Relaxed crystal structures

Cd2TeS (R3m), relaxed in r2SCAN:
{"group": "R3m", "cell": {"a": 4.393, "c": 21.602}, "sites": [["Cd", "3a", 0, 0, 0], ["S", "3a", 0, 0, 0.1175], ["Cd", "3a", 0, 0, 0.4831], ["Te", "3a", 0, 0, 0.6142]]}

TiSe2S (P21/m), relaxed in r2SCAN:
{"group": "P2_1/m", "cell": {"a": 5.666, "b": 3.491, "c": 9.345, "beta": 100.7}, "sites": [["Ti", "2e", 0.2269, 0.25, 0.6386], ["S", "2e", 0.7846, 0.25, 0.5445], ["Se", "2e", 0.4875, 0.25, 0.2051], ["Se", "2e", 0.8821, 0.25, 0.1708]]}

Cd2TeS (Pmc21), relaxed in r2SCAN:
{"group": "Pmc2_1", "cell": {"a": 4.394, "b": 8.82, "c": 12.38}, "sites": [["Cd", "2a", 0, 0.9871, 0.133], ["Cd", "2a", 0, 0.5215, 0.1041], ["Cd", "2b", 0.5, 0.2286, 0.3775], ["Cd", "2b", 0.5, 0.7676, 0.3604], ["S", "2a", 0, 0.7663, 0.9935], ["S", "2b", 0.5, 0.0027, 0.2436], ["Te", "2a", 0, 0.2408, -0.003], ["Te", "2b", 0.5, 0.4958, 0.2449]]}

In2TeS (R3m), relaxed in r2SCAN:
{"group": "R3m", "cell": {"a": 4.126, "c": 26.265}, "sites": [["In", "3a", 0, 0, 0], ["In", "3a", 0, 0, 0.1065], ["Te", "3a", 0, 0, 0.8293], ["S", "3a", 0, 0, 0.6274]]}

Cd2TeS (I-42d), relaxed in r2SCAN:
{"group": "I-42d", "cell": {"a": 6.218, "c": 12.379}, "sites": [["Cd", "8d", 0.2865, 0.25, 0.125], ["Te", "4a", 0, 0, 0], ["S", "4b", 0, 0, 0.5]]}

Cd2TeS (Pna21), relaxed in r2SCAN:
{"group": "Pna2_1", "cell": {"a": 7.609, "b": 8.768, "c": 7.179}, "sites": [["S", "4a", 0.0762, 0.127, 0], ["Te", "4a", 0.0894, 0.6226, 0.0003], ["Cd", "4a", 0.0657, 0.1092, 0.3557], ["Cd", "4a", 0.103, 0.6409, 0.3946]]}
